Relaxed structures from a DFT study of a free-standing (101) film of 3 cation layers cut from tetragonal (P42/nmc) ZrO2; indexed on a 3.6 × 3.6 × 5.2 Å cell, in-plane lattice relaxed, with areas as cut, bare

They can include metastable forms, forms that only their symmetry keeps from distorting, and reference structures, such as a clean host or a free molecule. Many lattices were held, and may come from another functional. Learned potentials proposed many of the starting structures, and made any amorphous part.

A film (24 O and 12 Zr atoms), relaxed in r2SCAN+rVV10 with the lattice free:
36
Lattice="6.9245 0.003 0 3.4649 6.0036 0 0 0 21.9" pbc="T T F"
O 3.46 0.351 7.021
O 6.923 0.353 7.021
O 5.194 3.445 7.075
O 8.656 3.447 7.075
Zr 1.732 1.394 7.908
Zr 5.194 1.395 7.908
Zr 3.464 4.406 7.907
Zr 6.926 4.408 7.907
O 3.462 2.346 8.659
O 6.925 2.348 8.659
O 5.194 5.455 8.746
O 8.657 5.456 8.746
O 3.465 4.344 10.108
O 6.927 4.345 10.108
O 1.733 1.461 10.192
O 5.195 1.462 10.192
Zr 5.197 5.404 10.935
Zr 8.659 5.405 10.935
Zr 3.464 2.406 10.965
Zr 6.926 2.407 10.965
O 3.463 0.345 11.708
O 6.925 0.347 11.708
O 5.196 3.466 11.792
O 8.658 3.467 11.792
O 3.466 2.355 13.154
O 6.929 2.356 13.154
O 5.198 5.464 13.241
O 8.661 5.465 13.241
Zr 3.464 0.412 13.991
Zr 6.926 0.414 13.991
Zr 5.197 3.403 13.993
Zr 8.659 3.405 13.993
O 3.467 4.364 14.825
O 6.929 4.366 14.825
O 1.736 1.455 14.879
O 5.198 1.457 14.879
